Relaxed surfaces of Li3CoMn2O6 (C2)

Miller indices refer to the conventional cell with roughly a = 5.2 Å, b = 8.6 Å, c = 5.2 Å, beta = 112.1°. A slab's termination, or an adsorbate's site, needn't be the most stable one. Unless it was free, the lattice is the bulk crystal's, which may come from another functional.

A (10-1) slab (8 Co, 24 Li, 16 Mn and 48 O atoms), relaxed in r2SCAN+U:
96
Lattice="5.7784 8.6337 0 -5.7784 8.6337 0 0 0 21.1024" pbc="T T F"
O 1.614 4.345 6.03
O -4.152 7.231 6.021
O -1.579 7.232 6.014
O 1.627 7.232 6.021
O 4.201 7.23 6.015
O -1.626 10.054 5.985
O 4.154 10.054 5.983
O 1.615 12.978 6.029
Li -0.032 14.388 6.05
O -1.566 4.335 6.077
Li -0.031 5.746 6.05
Mn -2.854 5.782 6.056
Mn 2.924 5.782 6.057
Co -2.846 8.629 6.121
Li -0.083 8.634 6.149
Co 2.934 8.628 6.121
Mn -2.853 11.534 6.102
Mn 2.927 11.534 6.101
O -1.567 12.969 6.079
Li -0.07 2.916 6.182
Li 5.694 8.636 6.15
Li -0.071 11.557 6.181
O -4.175 10.067 6.265
O 1.605 10.067 6.264
O 0.101 2.771 8.138
O 0.102 11.404 8.137
Co 1.429 4.336 8.213
Li -1.522 4.393 8.235
O -3.01 5.866 8.224
O 2.768 5.866 8.225
O -5.622 8.671 8.202
O 0.157 8.67 8.2
Mn -4.325 10.097 8.234
Mn 1.455 10.097 8.232
O -2.982 11.429 8.23
O 2.798 11.43 8.229
Li -1.523 13.027 8.238
Co 1.429 12.97 8.211
Mn -4.342 7.223 8.265
Li -1.504 7.19 8.301
Mn 1.437 7.223 8.265
Li 4.275 7.191 8.303
O -3.032 8.678 8.271
O 2.747 8.677 8.27
Li -1.455 10.105 8.27
Li 4.324 10.106 8.273
O 0.02 5.855 8.433
O 0.021 14.489 8.434
O -4.417 10.172 10.163
O 1.362 10.172 10.161
Mn -0.056 2.906 10.332
O -1.365 4.361 10.326
Li -2.942 5.788 10.32
Li 2.836 5.791 10.319
Li -2.892 11.508 10.298
Mn -0.055 11.54 10.33
Li 2.886 11.509 10.291
O -1.364 12.994 10.324
O 1.225 4.354 10.396
Mn -0.072 5.78 10.364
O -1.415 7.113 10.366
O 4.363 7.113 10.367
Li -2.873 8.707 10.359
Co -0.047 8.653 10.384
Li 2.905 8.71 10.362
Co 5.731 8.653 10.386
O -1.386 10.182 10.372
O 4.391 10.183 10.372
O 1.226 12.988 10.395
Mn -0.072 14.414 10.363
O -4.497 7.087 10.459
O 1.281 7.087 10.458
O -0.222 5.75 12.332
O -0.22 14.385 12.332
Li 1.468 4.32 12.446
Li -4.324 7.232 12.415
Li 1.45 7.241 12.416
Li 1.468 12.952 12.445
Co -1.55 4.312 12.476
Mn -1.544 7.217 12.495
Mn 4.235 7.217 12.495
O -2.829 8.652 12.519
O 2.948 8.652 12.52
Li -4.366 10.064 12.547
Mn -1.541 10.098 12.538
Li 1.414 10.072 12.547
Mn 4.236 10.098 12.54
Co -1.548 12.945 12.478
O -0.245 2.915 12.575
O -2.771 5.737 12.615
O 3.01 5.737 12.617
O -0.232 8.66 12.567
O 5.546 8.662 12.567
O -2.816 11.549 12.582
O -0.243 11.548 12.577
O 2.96 11.548 12.585

A (10-1) slab with CO added as an adsorbate (1 C, 8 Co, 24 Li, 16 Mn and 49 O atoms), relaxed in r2SCAN+U with the first 24 atoms held:
98
Lattice="5.7784 8.6337 0 -5.7784 8.6337 0 0 0 21.1024" pbc="T T F"
O 1.614 4.345 6.03
O -4.152 7.231 6.021
O -1.579 7.232 6.014
O 1.627 7.232 6.021
O 4.201 7.23 6.015
O -1.626 10.054 5.985
O 4.154 10.054 5.983
O 1.615 12.978 6.029
Li -0.032 14.388 6.05
O -1.566 4.335 6.077
Li -0.031 5.746 6.05
Mn -2.854 5.782 6.056
Mn 2.924 5.782 6.057
Co -2.846 8.629 6.121
Li -0.083 8.634 6.149
Co 2.934 8.628 6.121
Mn -2.853 11.534 6.102
Mn 2.927 11.534 6.101
O -1.567 12.969 6.079
Li -0.07 2.916 6.182
Li 5.694 8.636 6.15
Li -0.071 11.557 6.181
O -4.175 10.067 6.265
O 1.605 10.067 6.264
O 0.104 2.766 8.127
Co 1.442 4.328 8.211
Li -1.497 4.388 8.225
O -2.996 5.862 8.207
O 2.777 5.866 8.215
O -5.622 8.664 8.19
O 0.169 8.67 8.201
Mn -4.323 10.093 8.229
O -2.979 11.424 8.221
O 2.788 11.426 8.23
Co 1.443 12.984 8.218
Mn -4.341 7.216 8.25
Li -1.502 7.172 8.286
Mn 1.446 7.21 8.26
Li 4.295 7.17 8.3
O -3.028 8.672 8.257
O 2.746 8.689 8.273
Li -1.49 10.086 8.279
Mn 1.468 10.085 8.256
Li 4.339 10.103 8.275
O 0.08 11.423 8.323
Li -1.532 13.043 8.257
O 0.027 5.844 8.406
O 0.031 14.478 8.401
O -4.406 10.159 10.143
O 1.353 10.181 10.174
Mn -0.042 2.894 10.325
O -1.355 4.346 10.295
Li -2.918 5.781 10.298
Mn -0.065 5.765 10.343
O -1.416 7.087 10.332
O 4.373 7.095 10.337
Li -2.914 8.631 10.344
O -1.358 10.172 10.286
O 4.402 10.176 10.345
Mn -0.062 11.522 10.312
Li 2.914 11.511 10.296
O -1.314 12.934 10.279
O 1.238 4.344 10.375
Li 2.836 5.778 10.41
O -4.472 7.081 10.411
O 1.284 7.077 10.426
Co -0.044 8.618 10.364
Co 5.746 8.643 10.377
Li 2.946 8.674 10.366
Li -2.886 11.509 10.353
O 1.229 12.957 10.371
Mn -0.062 14.408 10.368
O -0.103 11.415 12.219
O -0.212 5.728 12.3
O -0.138 14.45 12.285
Li 1.512 4.303 12.4
Li -4.349 7.192 12.386
Li 1.497 7.202 12.406
Mn -1.527 10.044 12.437
Li 1.45 10.055 12.424
Li 1.508 12.946 12.37
Co -1.531 4.297 12.458
Mn -1.535 7.179 12.468
Mn 4.243 7.222 12.472
O -2.811 8.607 12.474
O -0.219 8.61 12.506
O 2.966 8.677 12.473
O 5.568 8.671 12.536
Li -4.308 10.062 12.549
Mn 4.261 10.098 12.523
O -2.821 11.416 12.51
O -0.223 2.914 12.551
O -2.764 5.71 12.583
O 2.954 5.841 12.559
O 2.982 11.547 12.558
Co -1.532 12.957 12.729
C -1.215 12.931 14.658
O -1.105 12.931 15.784

A (10-1) slab with CO added as an adsorbate (1 C, 8 Co, 24 Li, 16 Mn and 49 O atoms, net moment 2 μB), relaxed in r2SCAN+U with the first 24 atoms held:
98
Lattice="5.7784 8.6337 0 -5.7784 8.6337 0 0 0 21.1024" pbc="T T F"
O 1.614 4.345 6.03
O -4.152 7.231 6.021
O -1.579 7.232 6.014
O 1.627 7.232 6.021
O 4.201 7.23 6.015
O -1.626 10.054 5.985
O 4.154 10.054 5.983
O 1.615 12.978 6.029
Li -0.032 14.388 6.05
O -1.566 4.335 6.077
Li -0.031 5.746 6.05
Mn -2.854 5.782 6.056
Mn 2.924 5.782 6.057
Co -2.846 8.629 6.121
Li -0.083 8.634 6.149
Co 2.934 8.628 6.121
Mn -2.853 11.534 6.102
Mn 2.927 11.534 6.101
O -1.567 12.969 6.079
Li -0.07 2.916 6.182
Li 5.694 8.636 6.15
Li -0.071 11.557 6.181
O -4.175 10.067 6.265
O 1.605 10.067 6.264
O 0.103 2.767 8.129
Co 1.44 4.329 8.212
Li -1.497 4.39 8.23
O -2.994 5.863 8.208
O 2.776 5.865 8.212
O -5.621 8.666 8.193
O 0.17 8.671 8.204
Mn -4.324 10.095 8.231
O -2.98 11.425 8.219
O 2.791 11.425 8.23
Li -1.534 13.048 8.24
Co 1.448 12.985 8.215
Mn -4.339 7.219 8.25
Li -1.503 7.173 8.292
Mn 1.445 7.21 8.261
Li 4.295 7.172 8.298
O -3.028 8.672 8.261
O 2.747 8.687 8.274
Li -1.492 10.085 8.278
Mn 1.471 10.084 8.255
Li 4.339 10.103 8.28
O 0.085 11.421 8.312
O 0.027 5.846 8.411
O 0.037 14.484 8.391
O -4.406 10.162 10.147
O 1.353 10.185 10.176
O -1.314 12.936 10.239
Mn -0.043 2.896 10.33
O -1.355 4.349 10.301
Li -2.92 5.781 10.312
Mn -0.066 5.768 10.349
O -1.416 7.092 10.337
O 4.374 7.093 10.331
Li -2.913 8.642 10.348
O -1.358 10.177 10.282
O 4.402 10.175 10.349
Li -2.887 11.52 10.335
Mn -0.062 11.527 10.294
Li 2.913 11.511 10.302
O 1.237 4.346 10.377
Li 2.839 5.772 10.405
O -4.479 7.074 10.428
O 1.286 7.077 10.433
Co -0.043 8.623 10.367
Co 5.745 8.642 10.382
Li 2.946 8.663 10.369
O 1.231 12.96 10.361
Mn -0.063 14.405 10.354
O -0.124 11.459 12.203
O -0.215 5.739 12.306
O -0.172 14.409 12.286
Li 1.575 4.311 12.409
Li -4.35 7.202 12.402
Li 1.501 7.18 12.41
Mn -1.529 10.075 12.436
Li 1.451 10.052 12.423
Li 1.486 12.948 12.388
Co -1.532 4.299 12.464
O 2.989 5.785 12.542
Mn -1.538 7.196 12.472
Mn 4.243 7.199 12.473
O -2.814 8.634 12.476
O -0.226 8.635 12.505
O 2.964 8.655 12.475
O 5.564 8.657 12.538
Li -4.317 10.086 12.549
Mn 4.257 10.086 12.526
O -2.797 11.474 12.487
O -0.227 2.905 12.553
O -2.764 5.72 12.584
O 2.981 11.543 12.556
Co -1.481 12.939 12.642
C -1.448 12.883 14.573
O -1.915 12.878 15.611

A (10-1) slab with CO added as an adsorbate (1 C, 8 Co, 24 Li, 16 Mn and 49 O atoms), relaxed in r2SCAN+U with the first 24 atoms held:
98
Lattice="5.7784 8.6337 0 -5.7784 8.6337 0 0 0 21.1024" pbc="T T F"
O 1.614 4.345 6.03
O -4.152 7.231 6.021
O -1.579 7.232 6.014
O 1.627 7.232 6.021
O 4.201 7.23 6.015
O -1.626 10.054 5.985
O 4.154 10.054 5.983
O 1.615 12.978 6.029
Li -0.032 14.388 6.05
O -1.566 4.335 6.077
Li -0.031 5.746 6.05
Mn -2.854 5.782 6.056
Mn 2.924 5.782 6.057
Co -2.846 8.629 6.121
Li -0.083 8.634 6.149
Co 2.934 8.628 6.121
Mn -2.853 11.534 6.102
Mn 2.927 11.534 6.101
O -1.567 12.969 6.079
Li -0.07 2.916 6.182
Li 5.694 8.636 6.15
Li -0.071 11.557 6.181
O -4.175 10.067 6.265
O 1.605 10.067 6.264
O 0.104 2.765 8.127
Co 1.442 4.328 8.211
Li -1.5 4.389 8.228
O -2.996 5.861 8.207
O 2.777 5.866 8.215
Mn -4.341 7.216 8.249
O -5.622 8.663 8.189
O 0.168 8.671 8.202
Mn -4.322 10.093 8.229
O -2.978 11.423 8.221
O 2.789 11.426 8.23
Co 1.443 12.984 8.219
Li -1.503 7.173 8.286
Mn 1.445 7.21 8.26
Li 4.295 7.169 8.301
O -3.027 8.67 8.257
O 2.746 8.689 8.274
Li -1.487 10.086 8.276
Mn 1.468 10.085 8.256
Li 4.34 10.103 8.274
O 0.079 11.424 8.323
Li -1.53 13.041 8.257
O 0.028 5.846 8.406
O 0.031 14.477 8.402
O -4.406 10.158 10.141
O 1.354 10.182 10.174
Mn -0.042 2.893 10.323
O -1.355 4.348 10.293
Li -2.916 5.784 10.3
Mn -0.065 5.765 10.341
O -1.414 7.088 10.332
O 4.376 7.096 10.337
Li -2.908 8.641 10.338
O -1.358 10.17 10.286
O 4.402 10.177 10.345
Mn -0.062 11.521 10.313
Li 2.912 11.512 10.296
O -1.315 12.934 10.287
O 1.238 4.343 10.375
Li 2.836 5.781 10.411
O -4.472 7.079 10.411
O 1.285 7.078 10.426
Co -0.042 8.62 10.366
Co 5.746 8.644 10.376
Li 2.941 8.678 10.366
Li -2.889 11.508 10.354
O 1.229 12.956 10.373
Mn -0.059 14.41 10.369
O -0.108 11.416 12.22
O -0.211 5.728 12.3
O -0.137 14.451 12.287
Li 1.512 4.297 12.399
Li -4.344 7.197 12.386
Li 1.498 7.202 12.405
Mn -1.532 10.043 12.438
Li 1.448 10.055 12.432
Li 1.517 12.954 12.372
Co -1.529 4.297 12.457
Mn -1.534 7.18 12.469
Mn 4.242 7.223 12.47
O -2.812 8.604 12.477
O -0.22 8.611 12.507
O 2.965 8.678 12.474
O 5.566 8.673 12.537
Mn 4.26 10.098 12.523
O -2.829 11.409 12.504
O -0.222 2.914 12.55
O -2.764 5.71 12.58
O 2.955 5.844 12.554
Li -4.313 10.066 12.552
O 2.982 11.549 12.558
Co -1.519 12.957 12.702
C -1.34 12.916 14.654
O -1.364 12.909 15.785

A (10-1) slab with CO added as an adsorbate (1 C, 8 Co, 24 Li, 16 Mn and 49 O atoms, net moment 2 μB), relaxed in r2SCAN+U with the first 24 atoms held:
98
Lattice="5.7784 8.6337 0 -5.7784 8.6337 0 0 0 21.1024" pbc="T T F"
O 1.614 4.345 6.03
O -4.152 7.231 6.021
O -1.579 7.232 6.014
O 1.627 7.232 6.021
O 4.201 7.23 6.015
O -1.626 10.054 5.985
O 4.154 10.054 5.983
O 1.615 12.978 6.029
Li -0.032 14.388 6.05
O -1.566 4.335 6.077
Li -0.031 5.746 6.05
Mn -2.854 5.782 6.056
Mn 2.924 5.782 6.057
Co -2.846 8.629 6.121
Li -0.083 8.634 6.149
Co 2.934 8.628 6.121
Mn -2.853 11.534 6.102
Mn 2.927 11.534 6.101
O -1.567 12.969 6.079
Li -0.07 2.916 6.182
Li 5.694 8.636 6.15
Li -0.071 11.557 6.181
O -4.175 10.067 6.265
O 1.605 10.067 6.264
O 0.105 2.769 8.135
Co 1.432 4.337 8.213
Li -1.521 4.39 8.232
O -3.019 5.865 8.224
O 2.776 5.862 8.229
O -5.619 8.669 8.2
O 0.163 8.67 8.196
Mn -4.319 10.098 8.235
Mn 1.456 10.098 8.234
O -2.973 11.435 8.233
O 0.096 11.41 8.154
O 2.798 11.434 8.227
Li -1.53 13.03 8.199
Co 1.423 12.969 8.218
Mn -4.35 7.217 8.265
Li -1.506 7.19 8.297
Mn 1.443 7.221 8.264
Li 4.271 7.184 8.319
O -3.033 8.674 8.268
O 2.751 8.68 8.267
Li -1.452 10.109 8.275
Li 4.326 10.105 8.27
O 0.019 5.856 8.422
O -0.002 14.467 8.463
O -4.413 10.174 10.16
O 1.377 10.167 10.155
Mn -0.055 2.911 10.326
O -1.368 4.364 10.316
Li -2.936 5.784 10.317
O -1.374 10.178 10.348
Li -2.894 11.504 10.344
Li 2.893 11.506 10.283
O 1.221 4.358 10.382
Mn -0.075 5.783 10.353
Li 2.83 5.8 10.388
O -1.419 7.113 10.354
O 1.277 7.091 10.444
O 4.374 7.128 10.367
Co -0.042 8.65 10.374
Li -2.869 8.698 10.353
Li 2.906 8.728 10.357
Co 5.737 8.663 10.385
O 4.394 10.189 10.366
Mn -0.055 11.535 10.351
O 1.215 12.987 10.404
Mn -0.068 14.427 10.398
O -4.492 7.086 10.452
O -1.395 12.996 10.527
O -0.217 5.754 12.319
O -0.191 14.424 12.346
Li 1.511 4.331 12.388
Li -4.318 7.234 12.419
Li 1.459 7.242 12.402
Li 1.49 12.942 12.437
Co -1.54 4.319 12.472
O 2.99 5.795 12.524
Mn -1.539 7.217 12.486
Mn 4.233 7.245 12.486
O -2.824 8.65 12.502
O 2.951 8.676 12.514
Li -4.344 10.077 12.525
Mn -1.527 10.094 12.507
Li 1.416 10.082 12.538
Mn 4.245 10.113 12.539
O -2.803 11.526 12.502
O -0.193 11.505 12.533
Co -1.498 12.974 12.505
O -0.233 2.926 12.566
O -2.766 5.74 12.611
O -0.225 8.65 12.553
O 5.554 8.68 12.565
O 2.972 11.56 12.586
C -1.558 12.94 14.304
O -1.617 12.886 15.432

A (10-1) slab with CO added as an adsorbate (1 C, 8 Co, 24 Li, 16 Mn and 49 O atoms), relaxed in r2SCAN+U with the first 24 atoms held:
98
Lattice="5.7784 8.6337 0 -5.7784 8.6337 0 0 0 21.1024" pbc="T T F"
O 1.614 4.345 6.03
O -4.152 7.231 6.021
O -1.579 7.232 6.014
O 1.627 7.232 6.021
O 4.201 7.23 6.015
O -1.626 10.054 5.985
O 4.154 10.054 5.983
O 1.615 12.978 6.029
Li -0.032 14.388 6.05
O -1.566 4.335 6.077
Li -0.031 5.746 6.05
Mn -2.854 5.782 6.056
Mn 2.924 5.782 6.057
Co -2.846 8.629 6.121
Li -0.083 8.634 6.149
Co 2.934 8.628 6.121
Mn -2.853 11.534 6.102
Mn 2.927 11.534 6.101
O -1.567 12.969 6.079
Li -0.07 2.916 6.182
Li 5.694 8.636 6.15
Li -0.071 11.557 6.181
O -4.175 10.067 6.265
O 1.605 10.067 6.264
O 0.103 2.765 8.127
Co 1.443 4.327 8.212
Li -1.496 4.387 8.224
O -2.997 5.861 8.206
O 2.777 5.866 8.215
Mn -4.342 7.216 8.248
O -5.622 8.663 8.189
O 0.169 8.67 8.203
Mn -4.323 10.093 8.228
O -2.978 11.423 8.221
O 2.788 11.426 8.23
Co 1.443 12.984 8.219
Li -1.503 7.171 8.286
Mn 1.446 7.209 8.259
Li 4.295 7.168 8.302
O -3.028 8.671 8.258
O 2.746 8.689 8.274
Li -1.493 10.086 8.282
Mn 1.468 10.084 8.256
Li 4.338 10.102 8.275
O 0.08 11.424 8.326
Li -1.535 13.044 8.262
O 0.028 5.844 8.406
O 0.031 14.476 8.404
O -4.408 10.158 10.141
O 1.354 10.182 10.176
Mn -0.042 2.893 10.323
O -1.354 4.345 10.294
Li -2.917 5.778 10.301
Mn -0.065 5.764 10.341
O -1.416 7.085 10.331
O 4.377 7.096 10.337
Li -2.918 8.622 10.343
O -1.356 10.171 10.286
O 4.401 10.176 10.345
Mn -0.059 11.519 10.312
Li 2.914 11.511 10.296
O -1.315 12.936 10.297
O 1.239 4.343 10.376
Li 2.831 5.783 10.42
O -4.469 7.081 10.412
O 1.284 7.077 10.425
Co -0.044 8.618 10.365
Co 5.746 8.644 10.378
Li 2.944 8.674 10.367
Li -2.894 11.501 10.361
O 1.231 12.958 10.374
Mn -0.056 14.411 10.37
O -0.108 11.415 12.221
O -0.212 5.727 12.3
O -0.136 14.452 12.289
Li 1.506 4.288 12.405
Li -4.346 7.189 12.391
Li 1.495 7.198 12.408
Mn -1.533 10.04 12.437
Li 1.449 10.055 12.424
Li 1.516 12.948 12.377
Co -1.53 4.297 12.458
Mn -1.534 7.177 12.469
Mn 4.241 7.225 12.473
O -2.813 8.6 12.476
O -0.222 8.609 12.504
O 2.966 8.679 12.473
O 5.567 8.673 12.538
Mn 4.26 10.099 12.524
O -2.835 11.402 12.501
O -0.223 2.916 12.552
O -2.764 5.708 12.581
O 2.951 5.848 12.554
Li -4.312 10.057 12.556
O 2.982 11.548 12.558
Co -1.508 12.957 12.668
C -1.553 12.878 14.637
O -1.878 12.83 15.72

A (10-1) slab with H2O added as an adsorbate (8 Co, 2 H, 24 Li, 16 Mn and 49 O atoms), relaxed in r2SCAN+U with the first 24 atoms held:
99
Lattice="5.7784 8.6337 0 -5.7784 8.6337 0 0 0 21.1024" pbc="T T F"
O 1.614 4.345 6.03
O -4.152 7.231 6.021
O -1.579 7.232 6.014
O 1.627 7.232 6.021
O 4.201 7.23 6.015
O -1.626 10.054 5.985
O 4.154 10.054 5.983
O 1.615 12.978 6.029
Li -0.032 14.388 6.05
O -1.566 4.335 6.077
Li -0.031 5.746 6.05
Mn -2.854 5.782 6.056
Mn 2.924 5.782 6.057
Co -2.846 8.629 6.121
Li -0.083 8.634 6.149
Co 2.934 8.628 6.121
Mn -2.853 11.534 6.102
Mn 2.927 11.534 6.101
O -1.567 12.969 6.079
Li -0.07 2.916 6.182
Li 5.694 8.636 6.15
Li -0.071 11.557 6.181
O -4.175 10.067 6.265
O 1.605 10.067 6.264
O 0.104 2.766 8.127
Co 1.443 4.328 8.211
Li -1.498 4.385 8.226
O -2.997 5.861 8.206
O 2.778 5.866 8.216
Mn -4.342 7.216 8.246
O -5.622 8.664 8.189
O 0.167 8.67 8.201
Mn -4.324 10.091 8.228
O -2.978 11.423 8.223
O 2.787 11.426 8.231
Co 1.443 12.983 8.222
Li -1.503 7.17 8.288
Mn 1.445 7.211 8.259
Li 4.297 7.169 8.305
O -3.028 8.671 8.258
O 2.745 8.69 8.274
Li -1.492 10.084 8.284
Mn 1.467 10.084 8.255
Li 4.338 10.102 8.278
O 0.079 11.424 8.329
Li -1.53 13.049 8.262
O 0.029 5.843 8.406
O 0.032 14.478 8.403
O -4.407 10.157 10.141
O 1.352 10.177 10.174
Mn -0.041 2.892 10.325
O -1.351 4.345 10.291
Li -2.915 5.775 10.305
Mn -0.063 5.762 10.342
O -1.413 7.083 10.331
O 4.377 7.097 10.34
Li -2.921 8.615 10.349
O -1.364 10.173 10.294
O 4.402 10.177 10.345
Li -2.9 11.487 10.328
Mn -0.055 11.512 10.318
Li 2.911 11.512 10.303
O -1.314 12.938 10.302
O 1.246 4.34 10.379
Li 2.828 5.802 10.407
O -4.464 7.086 10.41
O 1.284 7.078 10.424
Co -0.046 8.618 10.368
Co 5.745 8.645 10.383
Li 2.945 8.678 10.373
O 1.23 12.956 10.379
Mn -0.047 14.421 10.376
O -0.109 11.393 12.22
O -0.209 5.72 12.299
O -0.127 14.473 12.288
Li 1.486 4.302 12.4
Li -4.344 7.177 12.398
Li 1.499 7.208 12.41
Li 1.445 10.055 12.446
Li 1.507 12.95 12.399
Co -1.534 4.294 12.456
Mn -1.531 7.168 12.472
Mn 4.239 7.228 12.487
O -2.811 8.584 12.482
O -0.219 8.597 12.507
O 2.964 8.685 12.478
O 5.568 8.682 12.541
Mn -1.534 10.024 12.455
Mn 4.258 10.101 12.528
Co -1.512 12.954 12.527
O -0.226 2.919 12.555
O -2.765 5.704 12.577
O 2.943 5.865 12.594
Li -4.325 10.029 12.568
O -2.859 11.364 12.591
O 2.978 11.548 12.554
H -2.479 12.024 14.318
O -1.86 12.678 14.716
H -2.391 13.478 14.831

A (10-1) slab with H2O added as an adsorbate (8 Co, 2 H, 24 Li, 16 Mn and 49 O atoms), relaxed in r2SCAN+U with the first 24 atoms held:
99
Lattice="5.7784 8.6337 0 -5.7784 8.6337 0 0 0 21.1024" pbc="T T F"
O 1.614 4.345 6.03
O -4.152 7.231 6.021
O -1.579 7.232 6.014
O 1.627 7.232 6.021
O 4.201 7.23 6.015
O -1.626 10.054 5.985
O 4.154 10.054 5.983
O 1.615 12.978 6.029
Li -0.032 14.388 6.05
O -1.566 4.335 6.077
Li -0.031 5.746 6.05
Mn -2.854 5.782 6.056
Mn 2.924 5.782 6.057
Co -2.846 8.629 6.121
Li -0.083 8.634 6.149
Co 2.934 8.628 6.121
Mn -2.853 11.534 6.102
Mn 2.927 11.534 6.101
O -1.567 12.969 6.079
Li -0.07 2.916 6.182
Li 5.694 8.636 6.15
Li -0.071 11.557 6.181
O -4.175 10.067 6.265
O 1.605 10.067 6.264
O 0.097 2.775 8.142
O 0.099 11.404 8.139
Co 1.429 4.336 8.212
Li -1.51 4.377 8.238
O -3.01 5.866 8.226
O 2.771 5.867 8.229
O -5.624 8.67 8.203
O 0.155 8.67 8.205
Mn -4.329 10.098 8.232
Mn 1.453 10.097 8.234
O -2.979 11.433 8.229
O 2.798 11.427 8.232
Li -1.522 13.028 8.234
Co 1.43 12.97 8.21
Mn -4.341 7.227 8.265
Li -1.506 7.19 8.307
Mn 1.438 7.223 8.269
Li 4.277 7.197 8.308
O -3.031 8.679 8.271
O 2.746 8.678 8.274
Li -1.458 10.103 8.267
Li 4.329 10.103 8.281
O 0.024 5.852 8.44
O 0.019 14.49 8.437
O -4.413 10.172 10.139
O 1.356 10.172 10.163
O -1.357 4.356 10.334
Li -2.93 5.787 10.301
Li 2.847 5.788 10.325
Li -2.896 11.505 10.27
Mn -0.058 11.543 10.334
Li 2.891 11.503 10.286
O -1.364 12.997 10.34
Mn -0.04 2.897 10.356
O 1.237 4.347 10.41
Mn -0.068 5.778 10.37
O -1.41 7.109 10.371
O 4.371 7.119 10.376
Li -2.895 8.734 10.389
Co -0.052 8.654 10.385
Li 2.907 8.702 10.362
Co 5.75 8.658 10.411
O -1.397 10.191 10.394
O 4.399 10.18 10.388
O 1.226 12.988 10.392
Mn -0.069 14.416 10.362
O -4.491 7.087 10.458
O 1.284 7.087 10.463
O -0.221 5.751 12.336
O -0.199 14.399 12.335
Li 1.475 4.329 12.415
Li -4.292 7.068 12.398
Li 1.453 7.239 12.42
Li 1.455 12.904 12.445
Co -1.576 4.317 12.474
Mn -1.537 7.216 12.503
Mn 4.234 7.222 12.505
O -2.815 8.643 12.544
O 2.94 8.651 12.52
Li 1.408 10.064 12.549
Mn 4.216 10.106 12.545
Co -1.512 12.965 12.51
O -0.296 2.946 12.611
O -2.783 5.748 12.613
O 3.021 5.741 12.63
O -0.226 8.663 12.566
O 5.525 8.661 12.599
Mn -1.528 10.101 12.554
O -0.218 11.547 12.576
O 2.934 11.547 12.583
O -2.762 11.598 12.712
Li -4.431 9.673 13.024
H -3.564 11.198 14.23
O -4.168 10.61 14.746
H 0.814 2.497 14.895

A (10-1) slab with H2O added as an adsorbate (8 Co, 2 H, 24 Li, 16 Mn and 49 O atoms), relaxed in r2SCAN+U with the first 24 atoms held:
99
Lattice="5.7784 8.6337 0 -5.7784 8.6337 0 0 0 21.1024" pbc="T T F"
O 1.614 4.345 6.03
O -4.152 7.231 6.021
O -1.579 7.232 6.014
O 1.627 7.232 6.021
O 4.201 7.23 6.015
O -1.626 10.054 5.985
O 4.154 10.054 5.983
O 1.615 12.978 6.029
Li -0.032 14.388 6.05
O -1.566 4.335 6.077
Li -0.031 5.746 6.05
Mn -2.854 5.782 6.056
Mn 2.924 5.782 6.057
Co -2.846 8.629 6.121
Li -0.083 8.634 6.149
Co 2.934 8.628 6.121
Mn -2.853 11.534 6.102
Mn 2.927 11.534 6.101
O -1.567 12.969 6.079
Li -0.07 2.916 6.182
Li 5.694 8.636 6.15
Li -0.071 11.557 6.181
O -4.175 10.067 6.265
O 1.605 10.067 6.264
O 0.1 11.4 8.13
Co 1.446 4.349 8.221
O -3 5.866 8.22
O 2.785 5.863 8.209
Mn 1.439 7.218 8.248
O -5.611 8.668 8.202
O 0.153 8.663 8.193
Mn 1.45 10.092 8.227
O -2.988 11.427 8.23
O 2.797 11.422 8.223
Li -1.496 13.021 8.228
Co 1.44 12.961 8.213
O 0.082 2.79 8.322
Li -1.528 4.407 8.257
Mn -4.333 7.213 8.26
Li -1.485 7.174 8.307
Li 4.279 7.175 8.295
O -3.032 8.688 8.274
O 2.749 8.672 8.259
Mn -4.312 10.084 8.252
Li -1.446 10.103 8.278
Li 4.29 10.082 8.285
O 0.037 5.847 8.406
O 0.029 14.478 8.415
O 1.361 10.157 10.141
O -4.422 10.177 10.154
Mn -0.043 2.868 10.319
O -1.303 4.301 10.281
Li 2.87 5.774 10.31
O -1.396 7.092 10.347
O 4.369 7.09 10.342
O 4.423 10.167 10.289
Li -2.88 11.513 10.29
Mn -0.044 11.532 10.334
Li 2.873 11.474 10.328
O -1.352 12.983 10.311
Mn -0.06 14.4 10.35
O 1.243 4.318 10.38
Li -2.951 5.808 10.378
Mn -0.04 5.785 10.371
O -4.488 7.08 10.431
O 1.317 7.085 10.416
Co -0.042 8.646 10.382
Li 2.864 8.618 10.351
Co 5.747 8.623 10.384
Li -2.869 8.709 10.409
O -1.391 10.187 10.372
O 1.242 12.978 10.383
O -0.116 2.772 12.214
O -0.131 5.818 12.291
O -0.196 14.376 12.31
Co -1.571 4.316 12.421
Li 1.478 4.323 12.384
Li -4.28 7.133 12.408
Li 1.43 7.193 12.399
Mn -1.535 7.218 12.498
Mn 4.243 7.183 12.482
O 2.96 8.6 12.485
O 5.548 8.605 12.528
O -2.807 8.676 12.517
O -0.21 8.677 12.541
Mn 4.236 10.049 12.454
Mn -1.513 10.099 12.536
O 2.931 11.399 12.518
Li 1.5 12.897 12.45
Co -1.505 12.952 12.493
O 3.023 5.715 12.6
O -2.823 5.847 12.596
Li 1.464 10.056 12.569
O -0.209 11.55 12.563
O -2.76 11.591 12.679
Li -4.495 9.852 12.838
H -3.563 11.211 14.142
O -4.238 10.693 14.652
H -3.757 10.269 15.366
